Relaxed structures from a DFT study of a neutral B atom on Ge's site in Cl-covered Ge(001)-2×1

They can include metastable forms and reference structures, such as a clean host or a free molecule. Learned potentials proposed many of the starting structures, and made any amorphous part.

A slab (BCl8Ge111H16), relaxed in r2SCAN+rVV10 with the first 32 atoms held:
136
Lattice="11.3144 0 0 0 11.3144 0 0 0 35" pbc="T T F"
H 3.415 0.586 6
H 9.072 0.586 6
H 5.071 2.242 6
H 10.728 2.242 6
H 0.586 3.415 6
H 6.244 3.415 6
H 2.242 5.071 6
H 7.899 5.071 6
H 3.415 6.244 6
H 9.072 6.244 6
H 5.071 7.899 6
H 10.728 7.899 6
H 0.586 9.072 6
H 6.244 9.072 6
H 2.242 10.728 6
H 7.899 10.728 6
Ge 4.243 1.414 7
Ge 9.9 1.414 7
Ge 1.414 4.243 7
Ge 7.072 4.243 7
Ge 4.243 7.072 7
Ge 9.9 7.072 7
Ge 1.414 9.9 7
Ge 7.072 9.9 7
Ge 0 0 8.414
Ge 5.657 0 8.414
Ge 2.829 2.829 8.414
Ge 8.486 2.829 8.414
Ge 0 5.657 8.414
Ge 5.657 5.657 8.414
Ge 2.829 8.486 8.414
Ge 8.486 8.486 8.414
Ge 1.415 1.416 9.816
Ge 7.072 1.411 9.825
Ge 4.239 4.244 9.825
Ge 9.904 4.242 9.819
Ge 1.414 7.07 9.822
Ge 7.07 7.076 9.819
Ge 4.245 9.9 9.815
Ge 9.899 9.9 9.822
Ge 2.831 0.002 11.226
Ge 0.009 2.83 11.238
Ge 5.659 2.831 11.239
Ge 2.82 5.655 11.249
Ge 8.483 5.655 11.226
Ge 5.659 8.494 11.238
Ge 11.312 8.483 11.237
Ge 8.484 11.306 11.248
Ge 4.24 1.412 12.639
Ge 9.903 1.419 12.638
Ge 7.076 4.248 12.644
Ge 4.248 7.075 12.638
Ge 9.892 7.064 12.639
Ge 1.419 9.905 12.631
Ge 1.41 4.238 12.673
Ge 7.066 9.896 12.673
Ge 0.008 0.004 14.051
Ge 5.654 0.025 14.085
Ge 2.854 2.826 14.085
Ge 8.494 2.832 14.063
Ge 11.276 5.645 14.084
Ge 5.661 5.665 14.063
Ge 8.473 8.448 14.084
Ge 2.833 8.494 14.051
Ge 1.41 7.07 15.432
Ge 9.898 9.896 15.432
Ge 1.416 1.415 15.473
Ge 7.054 1.472 15.486
Ge 4.301 4.225 15.486
Ge 9.843 4.257 15.524
Ge 7.086 7.015 15.524
Ge 4.244 9.902 15.473
Ge 8.486 0.011 16.832
Ge 2.84 5.658 16.832
Ge 11.287 8.459 16.842
Ge 2.849 0.021 16.901
Ge 11.303 2.828 16.894
Ge 5.657 8.475 16.894
Ge 5.827 2.999 17.007
Ge 8.313 5.485 17.058
Ge 4.317 1.489 18.241
B 7.05 4.221 18.245
Ge 9.863 7.035 18.242
Ge 9.822 1.446 18.274
Ge 1.437 4.266 18.259
Ge 4.275 6.994 18.275
Ge 1.388 9.874 18.255
Ge 7.094 9.923 18.259
Ge 8.284 2.979 19.495
Ge 5.808 5.456 19.495
Ge 5.685 0.042 19.676
Ge 2.87 2.857 19.675
Ge 0.019 5.689 19.676
Ge 2.819 8.434 19.659
Ge 8.517 8.505 19.677
Ge 11.262 11.305 19.659
Ge 9.842 4.229 20.918
Ge 7.058 7.013 20.919
Ge 1.41 1.413 20.971
Ge 4.241 9.896 20.971
Ge 7.087 1.483 21.094
Ge 4.311 4.258 21.094
Ge 1.42 7.073 21.152
Ge 9.902 9.906 21.152
Ge 11.271 2.824 22.319
Ge 8.491 5.662 22.349
Ge 5.653 8.443 22.319
Ge 2.825 11.311 22.359
Ge 8.477 0.035 22.565
Ge 5.66 2.832 22.598
Ge 2.863 5.648 22.564
Ge 0.005 8.491 22.606
Ge 1.346 4.175 23.839
Ge 7.004 9.831 23.839
Ge 4.182 1.353 23.894
Ge 9.955 1.48 23.899
Ge 7.142 4.313 23.901
Ge 9.84 7.011 23.892
Ge 4.308 7.126 23.899
Ge 1.478 9.964 23.911
Ge 2.297 2.314 25.126
Ge 10.812 5.14 25.134
Ge 7.969 7.983 25.134
Ge 5.142 10.782 25.126
Ge 0.52 0.53 25.153
Ge 9.021 3.364 25.157
Ge 6.193 6.192 25.157
Ge 3.358 9.006 25.153
Cl 2.817 2.879 27.135
Cl 0.046 5.669 27.145
Cl 8.497 8.532 27.145
Cl 5.708 11.303 27.135
Cl 0.008 0.027 27.18
Cl 8.518 2.857 27.185
Cl 5.685 5.689 27.185
Cl 2.856 8.494 27.18

A slab (BCl8Ge111H16), relaxed in r2SCAN+rVV10 with the first 32 atoms held:
136
Lattice="11.3144 0 0 0 11.3144 0 0 0 35" pbc="T T F"
H 3.415 0.586 6
H 9.072 0.586 6
H 5.071 2.242 6
H 10.728 2.242 6
H 0.586 3.415 6
H 6.244 3.415 6
H 2.242 5.071 6
H 7.899 5.071 6
H 3.415 6.244 6
H 9.072 6.244 6
H 5.071 7.899 6
H 10.728 7.899 6
H 0.586 9.072 6
H 6.244 9.072 6
H 2.242 10.728 6
H 7.899 10.728 6
Ge 4.243 1.414 7
Ge 9.9 1.414 7
Ge 1.414 4.243 7
Ge 7.072 4.243 7
Ge 4.243 7.072 7
Ge 9.9 7.072 7
Ge 1.414 9.9 7
Ge 7.072 9.9 7
Ge 0 0 8.414
Ge 5.657 0 8.414
Ge 2.829 2.829 8.414
Ge 8.486 2.829 8.414
Ge 0 5.657 8.414
Ge 5.657 5.657 8.414
Ge 2.829 8.486 8.414
Ge 8.486 8.486 8.414
Ge 1.413 1.413 9.806
Ge 7.06 1.44 9.83
Ge 4.241 4.241 9.818
Ge 9.874 4.254 9.824
Ge 1.44 7.06 9.83
Ge 7.074 7.073 9.812
Ge 4.254 9.874 9.824
Ge 9.901 9.901 9.812
Ge 8.48 0.004 11.221
Ge 11.311 2.835 11.209
Ge 0.004 8.48 11.221
Ge 2.835 11.311 11.209
Ge 5.672 2.883 11.273
Ge 8.431 5.642 11.261
Ge 2.883 5.672 11.273
Ge 5.642 8.431 11.261
Ge 4.238 1.42 12.606
Ge 9.881 1.444 12.612
Ge 1.42 4.238 12.606
Ge 9.885 7.067 12.606
Ge 1.444 9.881 12.612
Ge 7.067 9.885 12.605
Ge 6.905 4.42 12.772
Ge 4.42 6.905 12.773
Ge 0.007 0.007 14.012
Ge 2.879 2.879 14.036
Ge 8.438 2.89 14.001
B 5.661 5.661 14.018
Ge 11.307 5.65 14.022
Ge 2.89 8.438 14.001
Ge 8.424 8.424 14.034
Ge 5.65 11.307 14.022
Ge 4.415 4.415 15.22
Ge 6.898 6.898 15.255
Ge 1.437 1.437 15.422
Ge 7.073 1.426 15.393
Ge 9.887 4.24 15.434
Ge 1.426 7.073 15.393
Ge 4.24 9.888 15.434
Ge 9.878 9.878 15.379
Ge 5.641 2.887 16.74
Ge 2.887 5.641 16.74
Ge 8.424 5.673 16.797
Ge 5.672 8.425 16.797
Ge 11.311 8.486 16.792
Ge 8.486 11.311 16.792
Ge 2.828 0.002 16.852
Ge 0.002 2.828 16.853
Ge 9.88 1.388 18.226
Ge 4.268 1.469 18.188
Ge 7.05 4.218 18.214
Ge 1.469 4.269 18.188
Ge 4.218 7.05 18.214
Ge 9.888 7.089 18.187
Ge 1.388 9.88 18.226
Ge 7.089 9.888 18.187
Ge 5.687 0.03 19.598
Ge 8.454 2.798 19.639
Ge 2.861 2.861 19.637
Ge 5.626 5.627 19.637
Ge 0.029 5.688 19.598
Ge 2.798 8.454 19.64
Ge 8.513 8.514 19.637
Ge 11.284 11.284 19.65
Ge 9.912 4.245 20.939
Ge 4.245 9.912 20.939
Ge 1.418 1.418 20.957
Ge 7.07 7.07 20.955
Ge 7.068 1.402 21.12
Ge 4.244 4.244 21.135
Ge 1.402 7.068 21.12
Ge 9.896 9.896 21.138
Ge 2.834 0.002 22.339
Ge 0.002 2.834 22.339
Ge 8.496 5.657 22.332
Ge 5.657 8.496 22.332
Ge 5.657 2.82 22.581
Ge 2.82 5.658 22.581
Ge 11.313 8.481 22.588
Ge 8.481 11.313 22.588
Ge 4.18 1.349 23.893
Ge 9.963 1.481 23.883
Ge 1.349 4.18 23.893
Ge 7.142 4.302 23.874
Ge 9.836 7.004 23.891
Ge 4.302 7.142 23.874
Ge 7.004 9.836 23.892
Ge 1.481 9.963 23.883
Ge 0.522 0.521 25.137
Ge 2.304 2.304 25.145
Ge 9.008 3.35 25.143
Ge 10.789 5.132 25.15
Ge 6.175 6.175 25.124
Ge 7.957 7.956 25.141
Ge 3.35 9.007 25.144
Ge 5.132 10.789 25.15
Cl 5.642 5.642 27.139
Cl 2.82 2.819 27.168
Cl 8.476 2.822 27.159
Cl 11.309 5.653 27.17
Cl 2.821 8.476 27.159
Cl 8.47 8.47 27.165
Cl 5.653 11.309 27.171
Cl 11.307 11.308 27.154

A slab (BCl7Ge111H16), relaxed in r2SCAN+rVV10 with the first 32 atoms held:
135
Lattice="11.3144 0 0 0 11.3144 0 0 0 35" pbc="T T F"
H 3.415 0.586 6
H 9.072 0.586 6
H 5.071 2.242 6
H 10.728 2.242 6
H 0.586 3.415 6
H 6.244 3.415 6
H 2.242 5.071 6
H 7.899 5.071 6
H 3.415 6.244 6
H 9.072 6.244 6
H 5.071 7.899 6
H 10.728 7.899 6
H 0.586 9.072 6
H 6.244 9.072 6
H 2.242 10.728 6
H 7.899 10.728 6
Ge 4.243 1.414 7
Ge 9.9 1.414 7
Ge 1.414 4.243 7
Ge 7.072 4.243 7
Ge 4.243 7.072 7
Ge 9.9 7.072 7
Ge 1.414 9.9 7
Ge 7.072 9.9 7
Ge 0 0 8.414
Ge 5.657 0 8.414
Ge 2.829 2.829 8.414
Ge 8.486 2.829 8.414
Ge 0 5.657 8.414
Ge 5.657 5.657 8.414
Ge 2.829 8.486 8.414
Ge 8.486 8.486 8.414
Ge 1.414 1.414 9.818
Ge 7.072 1.414 9.825
Ge 4.243 4.243 9.824
Ge 9.9 4.243 9.818
Ge 1.415 7.071 9.825
Ge 7.072 7.071 9.817
Ge 4.243 9.9 9.818
Ge 9.9 9.9 9.824
Ge 2.828 0 11.226
Ge 8.486 0 11.238
Ge 0 2.828 11.226
Ge 5.657 2.829 11.238
Ge 2.83 5.657 11.238
Ge 8.485 5.658 11.225
Ge 0 8.486 11.238
Ge 5.658 8.485 11.225
Ge 4.238 1.409 12.644
Ge 9.906 1.419 12.644
Ge 1.41 4.237 12.644
Ge 7.076 4.25 12.644
Ge 4.251 7.075 12.644
Ge 9.895 7.066 12.643
Ge 1.42 9.905 12.645
Ge 7.067 9.894 12.643
Ge 0.007 0.007 14.058
Ge 2.821 2.82 14.057
Ge 8.493 2.838 14.054
Ge 5.665 5.664 14.063
Ge 11.308 5.65 14.055
Ge 2.839 8.492 14.054
Ge 8.477 8.477 14.056
Ge 5.651 11.307 14.055
Ge 7.071 1.417 15.444
Ge 1.418 7.07 15.444
Ge 9.899 9.898 15.446
Ge 1.415 1.414 15.493
Ge 4.241 4.24 15.452
Ge 9.901 4.244 15.489
Ge 7.073 7.072 15.498
Ge 4.245 9.9 15.489
Ge 8.486 0.003 16.844
Ge 0.005 8.485 16.844
Ge 5.656 2.824 16.854
Ge 11.313 2.83 16.913
Ge 2.825 5.656 16.854
Ge 8.491 5.655 16.917
Ge 5.657 8.49 16.917
Ge 2.831 11.311 16.912
Ge 4.265 1.432 18.301
Ge 9.878 1.388 18.292
Ge 7.049 4.216 18.295
Ge 1.433 4.264 18.301
Ge 4.217 7.048 18.295
Ge 9.938 7.094 18.294
Ge 1.389 9.877 18.292
Ge 7.095 9.937 18.294
Ge 5.69 0.033 19.725
Ge 8.446 2.78 19.707
Ge 2.857 2.855 19.711
Ge 5.626 5.625 19.703
Ge 0.034 5.688 19.726
Ge 2.782 8.445 19.707
Ge 8.538 8.537 19.686
Ge 11.29 11.289 19.707
Ge 1.413 1.413 21.041
Ge 9.895 4.22 21.021
Ge 7.09 7.089 20.983
Ge 4.221 9.895 21.02
Ge 7.069 1.419 21.24
Ge 4.24 4.239 21.205
Ge 1.42 7.068 21.24
Ge 9.912 9.911 21.212
Ge 11.311 2.829 22.421
Ge 8.497 5.682 22.369
Ge 5.683 8.496 22.369
Ge 2.829 11.311 22.421
Ge 5.664 2.867 22.677
Ge 2.867 5.664 22.677
Ge 11.311 8.495 22.674
Ge 8.496 11.311 22.674
Ge 4.187 1.357 23.958
Ge 9.938 1.512 23.985
Ge 1.358 4.186 23.957
Ge 7.032 4.463 23.988
Ge 4.464 7.031 23.988
Ge 9.807 7.025 23.957
Ge 7.025 9.806 23.957
Ge 1.513 9.937 23.985
B 6.278 6.277 24.576
Ge 7.741 7.74 25.078
Ge 0.525 0.524 25.23
Ge 2.31 2.309 25.213
Ge 8.96 3.451 25.193
Ge 10.799 5.17 25.192
Ge 3.452 8.958 25.193
Ge 5.17 10.797 25.192
Cl 5.706 0.008 27.209
Cl 2.853 2.852 27.227
Cl 8.43 2.938 27.218
Cl 0.008 5.704 27.21
Cl 7.919 7.919 27.221
Cl 2.936 8.429 27.217
Cl 0.011 0.011 27.257
